Relaxed structures: AgSbO3/Ba0.5Sr0.5TiO3 on Sr0.5Pb0.5TiO3(001)

Each layer is strained to the substrate's lattice, and an alloy is one ordered cell. In a superlattice, the layers' middles were held while the interfaces relaxed.

Bulk AgSbO3, strained in its (001) plane, started from a⁻a⁻c⁺ tilts (AgSbO3), relaxed in r2SCAN:
{"group": "Pnma", "cell": {"a": 5.544, "b": 7.738, "c": 5.544}, "sites": [["Ag", "4c", 0.0021, 0.75, 0.4947], ["O", "4c", 0.0012, 0.25, 0.092], ["O", "8d", 0.2468, 0.0491, 0.7467], ["Sb", "4a", 0, 0, 0]]}

Bulk AgSbO3, strained in its (001) plane, started from a⁻a⁻c⁻ tilts (AgSbO3), relaxed in r2SCAN:
{"group": "C2/c", "cell": {"a": 9.538, "b": 5.544, "c": 5.544, "beta": 125.29}, "sites": [["Ag", "4e", 0, 0.2504, 0.25], ["O", "4e", 0, 0.1696, 0.75], ["O", "8f", 0.2097, 0.464, 0.2458], ["Sb", "4c", 0.25, 0.25, 0]]}

A superlattice of the two layers (11 Ag, 7 Ba, 72 O, 11 Sb, 6 Sr and 13 Ti atoms), relaxed in r2SCAN:
120
Lattice="5.544 0 0 0 5.544 0 0 0.0916 47.2079" pbc="T T T"
Sb 0.002 5.54 0.041
O 4.115 1.351 0.104
Ti 2.716 2.776 0.111
O 4.188 4.097 0.071
Ag 2.806 0.064 1.882
Ag 5.528 2.811 1.872
O 2.445 2.76 1.967
O 0.405 5.487 1.976
O 4.387 1.63 3.578
O 3.932 4.408 3.59
Sb 5.541 0.024 3.908
Sb 2.773 2.799 3.904
O 1.604 1.192 4.188
O 1.167 3.964 4.199
Ag 2.766 0.025 5.84
O 5.097 0.032 5.845
Ag 0.005 2.794 5.84
O 3.219 2.796 5.842
O 1.186 1.618 7.471
O 1.586 4.39 7.471
Sb 0 0.033 7.785
Sb 2.772 2.805 7.785
O 3.958 1.221 8.099
O 4.358 3.993 8.099
O 0.446 0.042 9.731
Ag 2.774 0.042 9.731
O 2.326 2.814 9.731
Ag 5.542 2.814 9.731
O 4.358 1.635 11.363
O 3.958 4.407 11.363
Sb 0 0.05 11.677
Sb 2.772 2.822 11.677
O 1.586 1.237 11.991
O 1.186 4.009 11.991
Ag 2.77 0.058 13.623
O 5.098 0.058 13.623
Ag 0.002 2.83 13.623
O 3.218 2.83 13.623
O 1.586 4.429 15.232
O 1.171 1.662 15.291
Sb 5.537 0.06 15.559
Sb 2.772 2.843 15.559
O 4.372 4.006 15.844
O 3.943 1.244 15.886
Ag 2.767 0.068 17.491
Ag 0.001 2.843 17.515
O 2.367 2.957 17.496
O 0.39 5.544 17.496
O 4.367 1.684 19.191
O 3.92 4.492 19.28
Sb 0.013 0.09 19.44
Sb 2.767 2.86 19.439
O 1.616 1.257 19.526
O 1.167 4.029 19.771
O 5.446 0.209 21.403
O 3 2.829 21.396
Ba 2.763 0.06 21.558
Ag 5.538 2.84 21.623
O 1.414 1.515 23.449
O 1.416 4.26 23.429
Ti 5.496 0.054 23.452
O 4.181 1.482 23.534
Ti 2.739 2.82 23.455
O 4.21 4.26 23.502
O 0.035 0.088 25.409
Ba 2.77 0.084 25.427
O 2.756 2.874 25.406
Sr 5.539 2.851 25.384
Ti 0.01 0.093 27.386
O 1.365 1.496 27.395
O 4.181 1.497 27.377
Ti 2.778 2.866 27.389
O 1.362 4.222 27.402
O 4.179 4.224 27.382
Ba 2.775 0.092 29.36
O 5.54 0.092 29.359
Sr 0.003 2.864 29.355
O 2.78 2.861 29.358
Ti 0 0.092 31.331
O 1.365 1.499 31.33
O 4.179 1.499 31.332
Ti 2.772 2.864 31.331
O 1.365 4.229 31.329
O 4.179 4.229 31.332
O 0.002 0.091 33.315
Ba 2.772 0.092 33.315
Sr 0 2.864 33.315
O 2.77 2.864 33.315
Ti 0 0.092 35.3
O 1.365 1.499 35.301
O 4.179 1.499 35.298
Ti 2.772 2.864 35.3
O 1.365 4.229 35.302
O 4.179 4.229 35.299
Ba 2.772 0.092 37.285
O 5.542 0.092 37.285
Sr 0 2.863 37.285
O 2.774 2.863 37.285
Ti 0.005 0.091 39.234
O 1.357 1.494 39.258
O 4.182 1.493 39.274
Ti 2.773 2.864 39.295
O 1.358 4.233 39.257
O 4.182 4.232 39.273
Ba 2.773 0.091 41.245
Sr 0.002 2.864 41.244
O 2.747 2.864 41.226
O 0.022 0.089 41.267
Ti 5.538 0.089 43.175
O 4.19 1.5 43.19
O 4.184 4.234 43.193
O 1.368 1.495 43.259
Ti 2.78 2.861 43.293
O 1.363 4.227 43.262
Ba 2.771 0.093 45.195
O 5.457 0.091 45.246
O 2.869 2.856 45.196
Sr 5.533 2.866 45.18
O 1.336 1.526 47.019
O 1.389 4.233 47.015
